Relaxed structures from a DFT study of the I2 stacking fault on (0001) in a random wurtzite Zn0.833Mg0.167O alloy

They can include metastable forms and reference structures, such as a clean host or a free molecule. Learned potentials proposed many of the starting structures, and made any amorphous part.

The alloy (Mg12O72Zn60), relaxed in r2SCAN:
144
Lattice="9.7193 -5.6115 0 0 11.2229 0 -1.6199 -0.9352 15.6268" pbc="T T T"
Zn 4.858 -2.789 0.311
Zn 8.11 -2.801 0.315
Zn -0.003 0.001 0.311
Zn 3.244 -0.009 0.311
Mg 6.478 -0.008 0.329
Zn 1.634 2.797 0.329
Zn 4.864 2.797 0.324
Mg 8.104 2.807 0.319
Zn 0.009 5.607 0.326
Zn 3.248 5.61 0.314
Zn 6.487 5.625 0.312
Zn 1.622 8.409 0.309
O 4.864 -2.791 2.295
O 8.096 -2.8 2.301
O -0.008 -0.01 2.295
O 3.249 0.002 2.292
O 6.462 0.013 2.299
O 1.624 2.799 2.312
O 4.877 2.796 2.311
O 8.078 2.812 2.29
O -0.007 5.617 2.318
O 3.247 5.614 2.297
O 6.481 5.607 2.296
O 1.616 8.416 2.294
Zn 8.095 -4.671 2.918
Zn 3.231 -1.868 2.916
Zn 6.485 -1.852 2.941
Zn 1.616 0.91 2.918
Mg 4.848 0.935 2.946
Zn 8.083 0.945 2.942
Zn -0.001 3.737 2.932
Zn 3.258 3.74 2.917
Mg 6.476 3.753 2.938
Zn 1.63 6.548 2.926
Zn 4.87 6.562 2.912
Zn -0.013 9.335 2.924
O 8.104 -4.68 4.898
O 3.239 -1.871 4.895
O 6.48 -1.865 4.921
O 1.624 0.929 4.896
O 4.85 0.939 4.908
O 8.094 0.939 4.924
O 0.014 3.742 4.907
O 3.236 3.735 4.899
O 6.477 3.747 4.9
O 1.617 6.541 4.901
O 4.866 6.548 4.891
O -0.003 9.342 4.902
Zn 4.851 -2.811 5.527
Zn 8.114 -2.808 5.521
Zn 0.008 -0.009 5.519
Zn 3.235 -0.008 5.541
Mg 1.623 2.791 5.507
Zn 4.86 2.814 5.54
Zn 8.088 2.818 5.548
Mg -0.002 5.609 5.508
Zn 3.248 5.611 5.51
Zn 6.483 5.615 5.534
Zn 1.626 8.411 5.524
Zn 6.462 0.014 5.555
O 4.853 -2.808 7.503
O 8.098 -2.803 7.5
O 0.008 0.005 7.498
O 3.237 -0.005 7.516
O 6.488 -0.009 7.533
O 1.623 2.8 7.478
O 4.86 2.806 7.512
O 8.099 2.806 7.525
O -0.012 5.613 7.478
O 3.235 5.604 7.492
O 6.478 5.62 7.507
O 1.617 8.413 7.503
Zn 8.109 -4.671 8.123
Zn 3.234 -1.881 8.14
Mg 6.472 -1.888 8.113
Zn 1.622 0.945 8.144
Zn 4.859 0.933 8.135
Mg 8.107 0.935 8.126
Zn 0.012 3.741 8.116
Zn 3.231 3.736 8.13
Zn 6.475 3.754 8.137
Zn 1.61 6.532 8.118
Zn 4.844 6.545 8.123
Zn 0.005 9.365 8.129
O 8.098 -4.681 10.102
O 3.247 -1.869 10.121
O 6.483 -1.865 10.082
O 1.618 0.945 10.12
O 4.871 0.933 10.114
O 8.083 0.943 10.093
O -0.007 3.746 10.096
O 3.234 3.747 10.104
O 6.483 3.735 10.113
O 1.612 6.546 10.097
O 4.855 6.545 10.101
O -0.006 9.351 10.106
Zn 4.884 -2.81 10.733
Zn 8.09 -2.809 10.724
Zn -0.002 -0.004 10.734
Zn 3.248 0.014 10.74
Mg 6.485 -0.01 10.73
Zn 1.611 2.825 10.738
Zn 4.851 2.809 10.727
Mg 8.103 2.802 10.723
Zn -0.02 5.621 10.721
Zn 3.233 5.618 10.731
Zn 6.472 5.607 10.724
Zn 1.617 8.419 10.724
O 4.865 -2.801 12.708
O 8.106 -2.807 12.703
O 0.009 0 12.711
O 3.231 -0.006 12.716
O 6.477 -0.004 12.697
O 1.62 2.809 12.712
O 4.858 2.803 12.708
O 8.093 2.799 12.691
O -0.006 5.613 12.701
O 3.242 5.619 12.707
O 6.483 5.61 12.703
O 1.618 8.418 12.702
Zn 8.104 -4.682 13.329
Mg 3.239 -1.878 13.311
Zn 6.492 -1.873 13.343
Mg 1.623 0.944 13.322
Zn 4.853 0.929 13.345
Zn 8.093 0.932 13.345
Zn 0.004 3.747 13.336
Zn 3.24 3.749 13.333
Zn 6.481 3.741 13.337
Zn 1.612 6.549 13.325
Zn 4.869 6.552 13.329
Zn -0.013 9.344 13.326
O 8.107 -4.675 15.316
O 3.252 -1.863 15.288
O 6.478 -1.863 15.325
O 1.625 0.933 15.297
O 4.874 0.924 15.329
O 8.094 0.933 15.322
O 0.005 3.737 15.321
O 3.248 3.737 15.317
O 6.48 3.734 15.316
O 1.625 6.545 15.311
O 4.863 6.557 15.313
O -0.001 9.348 15.311

The alloy (Mg12O72Zn60), relaxed in r2SCAN:
144
Lattice="9.7193 -5.6115 0 0 11.2229 0 0 1.8705 15.6262" pbc="T T T"
Zn 8.109 -2.794 0.313
Zn 3.248 -0.007 0.308
Zn 6.47 0.002 0.316
Zn 1.621 2.802 0.311
Zn 4.846 2.791 0.315
Mg 8.097 2.798 0.324
Zn 0.008 5.617 0.317
Zn 3.246 5.609 0.328
Zn 6.488 5.606 0.322
Zn 1.628 8.415 0.324
Zn 4.867 8.421 0.315
Mg 0.007 11.224 0.316
O 8.101 -2.811 2.297
O 3.237 -0.002 2.29
O 6.482 0.011 2.299
O 9.715 0.006 2.302
O 1.612 2.795 2.294
O 4.864 2.806 2.297
O 8.08 2.818 2.296
O 3.242 5.605 2.313
O 6.497 5.601 2.311
O 9.699 5.617 2.288
O 1.612 8.423 2.317
O 4.867 8.42 2.296
Zn 6.491 -1.859 2.914
Zn 9.715 -1.866 2.918
Zn 1.608 0.917 2.924
Zn 4.851 0.937 2.919
Zn 8.103 0.954 2.939
Zn 3.233 3.718 2.92
Mg 6.466 3.74 2.944
Zn 9.701 3.751 2.94
Zn 1.617 6.544 2.933
Zn 4.878 6.545 2.916
Mg 8.097 6.557 2.938
Zn 3.249 9.354 2.925
O 6.486 -1.87 4.893
O 1.618 0.925 4.901
O 4.858 0.934 4.897
O 8.099 0.942 4.92
O 0.005 3.737 4.898
O 3.243 3.735 4.898
O 6.47 3.745 4.907
O 9.714 3.745 4.922
O 1.634 6.549 4.908
O 4.856 6.541 4.898
O 8.097 6.552 4.9
O 3.237 9.347 4.9
Zn 8.103 -2.803 5.535
Zn 3.245 -0.007 5.525
Zn 6.472 -0.005 5.528
Zn 1.628 2.796 5.52
Zn 4.855 2.798 5.541
Zn 0.014 5.609 5.52
Mg 3.243 5.598 5.508
Zn 6.48 5.62 5.538
Zn 9.708 5.624 5.547
Mg 1.618 8.416 5.508
Zn 4.867 8.416 5.51
Zn 8.082 2.821 5.555
O 8.098 -2.797 7.507
O 3.237 -0.005 7.503
O 6.474 -0.003 7.503
O 9.718 0.003 7.5
O 1.628 2.811 7.499
O 4.857 2.801 7.517
O 8.108 2.797 7.533
O 3.243 5.607 7.479
O 6.48 5.612 7.511
O 1.609 8.42 7.478
O 4.855 8.411 7.491
O 0 11.224 7.523
Zn 6.464 -1.873 8.123
Zn 1.626 0.947 8.131
Zn 4.854 0.924 8.14
Mg 8.092 0.918 8.112
Zn 0.01 3.746 8.123
Zn 6.48 3.74 8.135
Zn 3.241 3.751 8.144
Zn 1.632 6.548 8.116
Zn 4.852 6.543 8.13
Zn 8.096 6.56 8.137
Zn 3.231 9.338 8.12
Mg 0.008 9.354 8.125
O 6.476 -1.874 10.101
O 9.717 -1.875 10.102
O 1.616 0.933 10.108
O 4.868 0.936 10.12
O 8.103 0.942 10.081
O 6.491 3.741 10.114
O 3.237 3.751 10.12
O 9.705 3.751 10.093
O 8.105 6.54 10.112
O 1.614 6.554 10.095
O 4.855 6.554 10.103
O 3.234 9.353 10.098
Zn 8.093 -2.812 10.726
Zn 3.238 0.002 10.728
Zn 6.505 -0.006 10.73
Zn 9.711 -0.003 10.722
Zn 1.617 2.8 10.734
Zn 4.867 2.819 10.735
Mg 8.107 2.797 10.727
Zn 3.232 5.632 10.736
Zn 6.472 5.618 10.727
Zn 1.601 8.429 10.721
Zn 4.853 8.424 10.733
Mg 0.004 11.221 10.727
O 8.103 -2.812 12.704
O 3.246 0.002 12.707
O 6.489 -0.001 12.706
O 1.626 2.803 12.711
O 4.85 2.799 12.712
O 8.101 2.806 12.694
O 0.007 5.613 12.701
O 3.241 5.615 12.71
O 6.477 5.61 12.708
O 9.715 5.609 12.694
O 1.615 8.423 12.702
O 4.86 8.425 12.709
Zn 6.491 -1.871 13.333
Zn 1.615 0.923 13.333
Mg 4.871 0.929 13.311
Zn 8.108 0.938 13.334
Zn 0.002 3.741 13.329
Mg 3.241 3.748 13.313
Zn 6.473 3.731 13.331
Zn 9.715 3.743 13.347
Zn 8.097 6.542 13.35
Zn 1.625 6.556 13.331
Zn 4.859 6.555 13.336
Zn 3.233 9.356 13.334
O 6.487 -1.873 15.317
O 1.617 0.934 15.318
O 4.864 0.932 15.288
O 8.102 0.944 15.316
O 0.001 3.734 15.313
O 3.235 3.735 15.288
O 6.483 3.744 15.316
O 9.717 3.748 15.325
O 1.625 6.548 15.317
O 4.864 6.543 15.32
O 8.114 6.536 15.329
O 3.244 9.349 15.32

The alloy (Mg12O72Zn60), relaxed in r2SCAN:
144
Lattice="9.7193 -5.6115 0 0 11.2229 0 1.6199 -0.9352 15.6263" pbc="T T T"
Zn 9.728 -5.598 0.312
Zn 8.099 -2.802 0.314
Zn 3.242 0.004 0.311
Zn 6.465 -0.016 0.316
Mg 9.72 -0.008 0.324
Zn 1.635 2.809 0.315
Zn 4.86 2.798 0.33
Zn 8.105 2.799 0.324
Zn 3.247 5.609 0.322
Zn 6.486 5.608 0.315
Mg 1.626 8.42 0.318
Zn 4.859 8.414 0.308
O 8.104 -2.794 2.299
O 3.232 -0.009 2.293
O 6.484 0 2.297
O 9.702 0.012 2.296
O 1.617 2.812 2.299
O 4.861 2.799 2.313
O 8.116 2.795 2.312
O 3.232 5.617 2.315
O 6.486 5.613 2.297
O 9.721 5.607 2.297
O 1.599 8.424 2.289
O 4.855 8.416 2.291
Zn 8.11 -4.664 2.914
Zn 6.471 -1.871 2.918
Zn 9.724 -1.852 2.939
Zn 1.615 0.941 2.918
Zn 4.854 0.911 2.921
Mg 8.086 0.932 2.943
Zn 3.237 3.739 2.932
Zn 6.497 3.739 2.917
Mg 9.716 3.752 2.938
Zn 4.869 6.548 2.924
Zn 1.602 6.557 2.941
Zn 3.227 9.336 2.924
O 8.106 -4.676 4.893
O 6.479 -1.872 4.896
O 9.72 -1.865 4.92
O 1.625 0.932 4.897
O 4.863 0.929 4.899
O 8.09 0.938 4.906
O 3.254 3.743 4.907
O 6.476 3.734 4.899
O 9.717 3.746 4.9
O 4.856 6.541 4.9
O 1.615 6.551 4.923
O 3.237 9.343 4.901
Zn 9.723 -5.609 5.535
Zn 8.092 -2.811 5.527
Zn 3.247 -0.01 5.521
Zn 6.475 -0.008 5.541
Zn 1.635 2.803 5.521
Mg 4.862 2.792 5.508
Zn 8.101 2.813 5.538
Mg 3.238 5.61 5.508
Zn 6.487 5.61 5.509
Zn 1.609 8.429 5.547
Zn 4.865 8.41 5.525
Zn 9.702 0.014 5.555
O 9.719 -5.603 7.507
O 8.094 -2.809 7.503
O 3.248 0.005 7.499
O 6.477 -0.005 7.516
O 9.728 -0.009 7.532
O 1.619 2.809 7.5
O 4.863 2.801 7.479
O 8.1 2.806 7.511
O 3.229 5.613 7.478
O 6.474 5.605 7.491
O 1.62 8.418 7.524
O 4.857 8.412 7.503
Zn 3.246 -1.859 8.13
Zn 6.474 -1.881 8.14
Mg 9.712 -1.888 8.112
Zn 1.63 0.941 8.124
Zn 4.862 0.945 8.143
Zn 8.1 0.934 8.135
Zn 3.252 3.743 8.117
Zn 6.472 3.737 8.129
Zn 9.716 3.754 8.137
Mg 1.628 6.547 8.125
Zn 4.85 6.532 8.12
Zn 8.084 6.544 8.122
O 6.487 -1.869 10.121
O 9.723 -1.865 10.081
O 1.619 0.932 10.103
O 4.859 0.946 10.12
O 8.112 0.934 10.114
O 3.233 3.748 10.097
O 6.475 3.747 10.102
O 9.725 3.734 10.113
O 4.852 6.547 10.099
O 8.096 6.543 10.1
O 1.605 6.555 10.092
O 3.236 9.352 10.107
Zn 4.857 -2.804 10.729
Zn 8.124 -2.812 10.729
Zn 3.239 -0.003 10.732
Zn 6.488 0.014 10.737
Mg 9.727 -0.01 10.727
Zn 1.612 2.804 10.725
Zn 4.852 2.827 10.736
Zn 8.091 2.811 10.727
Zn 3.22 5.623 10.726
Zn 6.472 5.618 10.731
Zn 9.713 5.606 10.724
Mg 1.626 8.414 10.724
O 4.861 -2.803 12.707
O 8.103 -2.808 12.705
O 3.25 0.005 12.71
O 6.473 -0.005 12.715
O 9.719 -0.004 12.695
O 1.626 2.809 12.703
O 4.862 2.81 12.71
O 8.098 2.805 12.708
O 3.23 5.618 12.705
O 6.481 5.617 12.707
O 9.724 5.606 12.703
O 1.618 8.413 12.691
Zn 8.11 -4.677 13.328
Mg 6.486 -1.876 13.31
Zn 9.721 -1.874 13.339
Zn 1.623 0.933 13.325
Mg 4.866 0.946 13.319
Zn 8.099 0.928 13.333
Zn 3.248 3.749 13.336
Zn 6.481 3.748 13.336
Zn 9.724 3.734 13.337
Zn 4.855 6.547 13.332
Zn 3.23 9.353 13.331
Zn 1.604 6.552 13.356
O 8.103 -4.679 15.313
O 6.475 -1.876 15.286
O 9.724 -1.866 15.319
O 1.625 0.944 15.311
O 4.865 0.937 15.295
O 8.102 0.93 15.319
O 3.238 3.748 15.32
O 6.484 3.736 15.322
O 9.728 3.737 15.318
O 1.634 6.537 15.332
O 4.853 6.545 15.316
O 3.241 9.347 15.314

The alloy (Mg12O72Zn60), relaxed in r2SCAN:
144
Lattice="9.7193 -5.6115 0 0 11.2229 0 0 -1.8705 15.6267" pbc="T T T"
Zn 8.096 -4.681 0.308
Zn 3.257 -1.858 0.302
Zn 6.48 -1.881 0.316
Zn 9.716 -1.881 0.315
Zn 1.637 0.942 0.305
Zn 4.854 0.942 0.311
Mg 8.107 0.924 0.297
Zn 3.235 3.738 0.312
Zn 6.472 3.743 0.303
Zn 1.614 6.55 0.309
Zn 4.853 6.546 0.303
Mg 0.022 9.363 0.29
O 8.103 -4.678 2.293
O 3.241 -1.874 2.285
O 6.481 -1.866 2.298
O 9.713 -1.865 2.301
O 1.623 0.936 2.288
O 4.869 0.929 2.293
O 8.079 0.945 2.276
O 3.236 3.74 2.291
O 6.492 3.732 2.29
O 9.713 3.735 2.266
O 1.61 6.544 2.295
O 4.858 6.543 2.285
Zn 4.863 -2.812 2.913
Zn 8.094 -2.813 2.93
Zn 0.008 -0.013 2.912
Zn 3.244 -0.003 2.914
Mg 6.483 -0.004 2.929
Zn 9.69 0.015 2.928
Zn 1.611 2.804 2.927
Zn 4.862 2.809 2.91
Mg 8.11 2.805 2.927
Zn 3.236 5.615 2.918
Zn 6.477 5.604 2.907
Zn 1.614 8.424 2.914
O 4.858 -2.808 4.897
O 8.1 -2.802 4.919
O 0.006 -0.005 4.896
O 3.244 0 4.898
O 6.474 0.003 4.898
O 9.717 0.001 4.919
O 1.637 2.809 4.908
O 4.853 2.796 4.898
O 8.099 2.808 4.893
O 3.232 5.603 4.9
O 6.484 5.609 4.892
O 1.617 8.41 4.898
Zn 6.472 -3.748 5.527
Zn 1.631 -0.944 5.52
Zn 4.858 -0.941 5.535
Zn 0.016 1.868 5.517
Mg 3.242 1.858 5.525
Zn 6.481 1.878 5.536
Zn 9.71 1.88 5.546
Mg 1.616 4.673 5.523
Zn 4.864 4.673 5.508
Zn 8.103 4.677 5.531
Zn 3.243 7.474 5.52
Zn 8.085 -0.922 5.553
O 6.474 -3.744 7.503
O 9.718 -3.738 7.498
O 1.629 -0.931 7.5
O 4.859 -0.939 7.512
O 8.109 -0.944 7.531
O 3.243 1.866 7.49
O 6.481 1.87 7.509
O 1.607 4.679 7.488
O 4.853 4.669 7.49
O 8.099 4.683 7.503
O 0.001 7.482 7.523
O 3.236 7.478 7.501
Zn 4.854 -2.816 8.135
Mg 8.092 -2.823 8.112
Zn 0.009 0.004 8.12
Zn 3.244 0.006 8.145
Zn 6.481 -0.003 8.136
Zn 1.629 2.806 8.122
Zn 4.855 2.803 8.131
Zn 8.097 2.818 8.137
Mg 0.005 5.614 8.133
Zn 3.231 5.599 8.121
Zn 6.465 5.608 8.119
Zn 1.626 8.428 8.131
O 9.717 -5.616 10.098
O 4.869 -2.803 10.116
O 8.103 -2.799 10.082
O 3.24 0.01 10.12
O 6.494 -0.002 10.115
O 9.701 0.011 10.1
O 1.611 2.812 10.099
O 4.855 2.813 10.104
O 8.106 2.798 10.113
O 3.232 5.614 10.099
O 6.476 5.609 10.097
O 1.615 8.415 10.109
Zn 6.503 -3.747 10.728
Zn 9.709 -3.746 10.724
Zn 1.618 -0.938 10.731
Zn 4.869 -0.923 10.738
Mg 8.106 -0.947 10.739
Zn 3.231 1.891 10.734
Zn 6.472 1.875 10.725
Zn 1.6 4.688 10.722
Zn 4.853 4.685 10.73
Zn 8.092 4.671 10.722
Mg 0.005 7.481 10.735
Zn 3.241 7.487 10.728
O 6.484 -3.742 12.703
O 1.63 -0.929 12.707
O 4.852 -0.939 12.715
O 8.099 -0.943 12.71
O 0.007 1.866 12.701
O 3.238 1.876 12.707
O 6.475 1.872 12.706
O 9.718 1.871 12.706
O 1.614 4.682 12.701
O 4.858 4.686 12.705
O 8.101 4.673 12.701
O 3.251 7.49 12.706
Mg 4.874 -2.807 13.317
Zn 8.108 -2.821 13.34
Zn 0.002 -0.008 13.328
Mg 3.244 0.013 13.315
Zn 6.472 -0.002 13.335
Zn 1.621 2.814 13.33
Zn 4.855 2.817 13.327
Zn 8.093 2.805 13.34
Zn 3.23 5.619 13.327
Zn 6.487 5.612 13.327
Zn 1.622 8.419 13.327
Zn 9.716 0 13.351
O 4.873 -2.801 15.288
O 8.1 -2.811 15.314
O 0.002 -0.006 15.308
O 3.245 0.007 15.285
O 6.489 -0.005 15.313
O 9.713 0.009 15.322
O 1.614 2.806 15.309
O 4.854 2.806 15.304
O 8.108 2.799 15.314
O 3.236 5.616 15.306
O 6.478 5.606 15.305
O 1.632 8.424 15.304

The alloy (Mg12O72Zn60), relaxed in r2SCAN:
144
Lattice="9.7193 -5.6115 0 0 11.2229 0 1.6199 0.9352 15.6268" pbc="T T T"
Zn 6.475 -1.877 0.304
Zn 9.718 -1.884 0.307
Zn 1.642 0.941 0.309
Zn 4.857 0.938 0.303
Mg 8.101 0.914 0.294
Zn 3.239 3.739 0.31
Zn 6.472 3.743 0.307
Mg 9.736 3.739 0.298
Zn 1.614 6.549 0.313
Zn 4.851 6.547 0.308
Zn 8.09 6.541 0.307
Zn 3.252 9.363 0.31
O 6.478 -1.87 2.286
O 9.722 -1.869 2.292
O 1.618 0.933 2.291
O 4.864 0.932 2.285
O 8.102 0.946 2.271
O 3.244 3.744 2.289
O 6.492 3.735 2.293
O 9.701 3.753 2.276
O 4.856 6.548 2.289
O 8.111 6.541 2.29
O 1.613 6.554 2.301
O 3.232 9.351 2.294
Zn 8.097 -2.81 2.908
Zn 3.244 0.004 2.916
Zn 6.494 0.002 2.912
Zn 9.707 0.002 2.929
Zn 1.627 2.804 2.914
Zn 4.866 2.804 2.913
Mg 8.106 2.799 2.932
Zn 3.231 5.614 2.925
Zn 6.481 5.614 2.909
Mg 9.727 5.612 2.923
Zn 1.592 8.434 2.927
Zn 4.859 8.421 2.919
O 8.104 -2.807 4.893
O 3.239 -0.007 4.901
O 6.481 0 4.895
O 9.719 0.006 4.917
O 1.626 2.803 4.898
O 4.865 2.806 4.897
O 8.095 2.809 4.9
O 3.257 5.616 4.907
O 6.473 5.602 4.897
O 9.719 5.615 4.891
O 1.619 8.42 4.918
O 4.853 8.409 4.9
Zn 9.724 -3.741 5.53
Zn 4.866 -0.942 5.521
Zn 8.093 -0.942 5.528
Zn 3.251 1.863 5.52
Zn 6.478 1.866 5.536
Zn 1.636 4.677 5.517
Mg 4.862 4.664 5.524
Zn 8.101 4.685 5.535
Mg 3.236 7.48 5.523
Zn 6.485 7.479 5.508
Zn 1.611 10.299 5.544
Zn 9.707 1.885 5.554
O 9.719 -3.734 7.503
O 4.857 -0.939 7.501
O 8.095 -0.938 7.503
O 3.249 1.876 7.499
O 6.479 1.867 7.512
O 9.73 1.862 7.532
O 1.619 4.68 7.498
O 4.863 4.672 7.489
O 8.101 4.677 7.509
O 3.227 7.485 7.488
O 6.473 7.475 7.49
O 1.62 10.288 7.522
Zn 8.085 -2.809 8.119
Zn 3.246 0.011 8.13
Zn 6.474 -0.009 8.136
Mg 9.713 -0.016 8.113
Zn 1.63 2.811 8.119
Zn 4.864 2.813 8.145
Zn 8.101 2.804 8.135
Zn 3.249 5.612 8.122
Zn 6.475 5.608 8.13
Zn 9.718 5.624 8.137
Mg 1.625 8.421 8.133
Zn 4.852 8.405 8.121
O 8.096 -2.809 10.097
O 3.234 -0.002 10.108
O 6.487 0.002 10.117
O 9.723 0.007 10.083
O 1.618 2.8 10.098
O 4.859 2.815 10.121
O 8.113 2.803 10.115
O 3.232 5.618 10.099
O 6.475 5.619 10.103
O 9.726 5.604 10.113
O 1.601 8.428 10.1
O 4.852 8.42 10.098
Zn 9.712 -3.747 10.722
Zn 4.858 -0.931 10.728
Zn 8.122 -0.942 10.727
Zn 3.237 1.866 10.732
Zn 6.488 1.883 10.738
Mg 9.726 1.859 10.738
Zn 1.611 4.671 10.724
Zn 4.851 4.697 10.735
Zn 8.092 4.681 10.725
Zn 3.22 7.494 10.722
Zn 6.472 7.49 10.73
Mg 1.625 10.286 10.736
O 9.72 -3.746 12.701
O 4.867 -0.929 12.706
O 8.102 -0.938 12.702
O 3.25 1.873 12.708
O 6.471 1.866 12.715
O 9.718 1.862 12.709
O 1.628 4.669 12.701
O 4.858 4.681 12.708
O 8.094 4.677 12.705
O 3.233 7.487 12.702
O 6.476 7.492 12.704
O 1.618 10.285 12.707
Zn 8.106 -2.807 13.326
Zn 3.239 0 13.333
Mg 6.49 -0.003 13.314
Zn 9.727 -0.018 13.335
Zn 1.622 2.794 13.329
Mg 4.863 2.818 13.315
Zn 8.092 2.804 13.333
Zn 3.242 5.62 13.331
Zn 6.475 5.623 13.327
Zn 9.714 5.609 13.342
Zn 4.849 8.424 13.329
Zn 1.615 8.415 13.352
O 8.094 -2.811 15.304
O 3.245 0.002 15.31
O 6.485 0.002 15.285
O 9.72 -0.012 15.309
O 1.622 2.794 15.308
O 4.866 2.812 15.284
O 8.11 2.801 15.312
O 3.237 5.612 15.31
O 6.477 5.613 15.305
O 9.728 5.602 15.315
O 1.61 8.418 15.323
O 4.854 8.421 15.308

The alloy (Mg12O72Zn60), relaxed in r2SCAN:
144
Lattice="9.7193 -5.6115 0 0 11.2229 0 -1.6199 0.9352 15.6255" pbc="T T T"
Zn 8.102 -4.676 0.307
Zn 3.251 -1.86 0.3
Zn 6.478 -1.874 0.312
Zn 1.636 0.938 0.304
Zn 4.856 0.93 0.312
Mg 8.098 0.927 0.304
Zn -0.002 3.733 0.304
Zn 3.232 3.74 0.316
Zn 6.477 3.74 0.315
Zn 4.849 6.55 0.308
Zn 1.611 6.551 0.304
Mg 0.009 9.357 0.299
O 6.483 -1.87 2.295
O 1.624 0.932 2.287
O 4.863 0.937 2.294
O 8.095 0.939 2.281
O 0.005 3.744 2.288
O 3.25 3.735 2.294
O 6.467 3.747 2.303
O 1.615 6.548 2.29
O 4.87 6.54 2.29
O 8.1 6.544 2.29
O -0.006 9.35 2.275
O 3.239 9.349 2.284
Zn 8.109 -2.809 2.913
Zn 3.247 -0.007 2.913
Zn 6.482 -0.001 2.933
Zn 1.624 2.803 2.914
Mg 4.862 2.797 2.923
Zn 8.089 2.812 2.931
Zn -0.011 5.614 2.928
Zn 3.239 5.616 2.909
Mg 6.489 5.614 2.917
Zn 1.616 8.423 2.92
Zn 4.857 8.412 2.909
Zn 0.003 11.219 2.917
O 4.865 -2.808 4.894
O 8.107 -2.81 4.898
O 3.241 -0.002 4.897
O 6.482 0.004 4.919
O 1.625 2.805 4.898
O 4.856 2.807 4.894
O 8.102 2.805 4.92
O 0.018 5.615 4.908
O 3.233 5.602 4.897
O 6.48 5.614 4.887
O 1.613 8.409 4.9
O 0 11.214 4.9
Zn 6.485 -3.742 5.529
Zn 4.854 -0.942 5.527
Zn 8.117 -0.937 5.519
Zn 0.012 1.861 5.52
Zn 3.24 1.865 5.534
Mg 1.623 4.663 5.524
Zn 4.863 4.683 5.531
Zn 8.09 4.686 5.542
Mg -0.001 7.478 5.526
Zn 3.246 7.478 5.508
Zn 1.626 10.28 5.523
Zn 6.467 1.885 5.551
O 6.479 -3.735 7.502
O 4.855 -0.938 7.503
O 8.099 -0.932 7.5
O 0.009 1.875 7.499
O 3.24 1.867 7.511
O 6.489 1.863 7.53
O 1.623 4.672 7.489
O 4.862 4.676 7.505
O 8.099 4.676 7.52
O -0.012 7.484 7.491
O 3.234 7.475 7.49
O 1.617 10.283 7.503
Zn 8.109 -2.802 8.12
Zn 0.005 0.011 8.13
Zn 3.235 -0.009 8.136
Mg 6.473 -0.016 8.112
Zn 1.624 2.812 8.144
Zn 4.862 2.804 8.134
Mg 8.104 2.809 8.132
Zn 0.01 5.611 8.124
Zn 3.236 5.608 8.129
Zn 6.477 5.623 8.135
Zn 1.613 8.405 8.123
Zn 4.846 8.414 8.119
O 8.097 -2.811 10.099
O 3.248 0.003 10.117
O 6.483 0.008 10.082
O 1.62 2.815 10.12
O 4.873 2.804 10.114
O 8.08 2.817 10.099
O -0.008 5.618 10.101
O 3.235 5.619 10.102
O 6.485 5.604 10.112
O 1.613 8.42 10.1
O 4.856 8.414 10.096
O -0.006 11.221 10.108
Zn 1.619 -0.93 10.727
Zn 4.883 -0.941 10.727
Zn 8.089 -0.94 10.722
Zn -0.002 1.867 10.731
Zn 3.249 1.884 10.738
Mg 6.485 1.86 10.738
Zn 1.613 4.696 10.735
Zn 4.852 4.681 10.725
Mg 8.103 4.675 10.735
Zn -0.021 7.495 10.721
Zn 3.233 7.489 10.73
Zn 6.471 7.476 10.722
O 1.627 -0.927 12.706
O 4.864 -0.937 12.703
O 8.105 -0.939 12.7
O 0.011 1.875 12.708
O 3.231 1.867 12.715
O 6.476 1.865 12.708
O 1.619 4.681 12.708
O 4.853 4.678 12.706
O 8.095 4.676 12.706
O -0.009 7.489 12.7
O 3.238 7.491 12.705
O 6.479 7.478 12.701
Zn 4.866 -2.805 13.329
Zn 8.102 -2.814 13.323
Mg 3.251 -0.003 13.313
Zn 6.486 -0.013 13.339
Mg 1.624 2.819 13.318
Zn 4.85 2.805 13.336
Zn 0.002 5.621 13.326
Zn 3.235 5.623 13.332
Zn 6.471 5.611 13.342
Zn 1.61 8.424 13.324
Zn -0.002 11.223 13.33
Zn 8.092 2.806 13.352
O 8.104 -2.811 15.302
O 0.001 0 15.308
O 3.247 0 15.284
O 6.479 -0.001 15.313
O 1.626 2.81 15.288
O 4.864 2.802 15.315
O 8.086 2.812 15.323
O -0.003 5.613 15.304
O 3.237 5.612 15.309
O 6.484 5.607 15.315
O 1.614 8.421 15.302
O 4.858 8.414 15.307
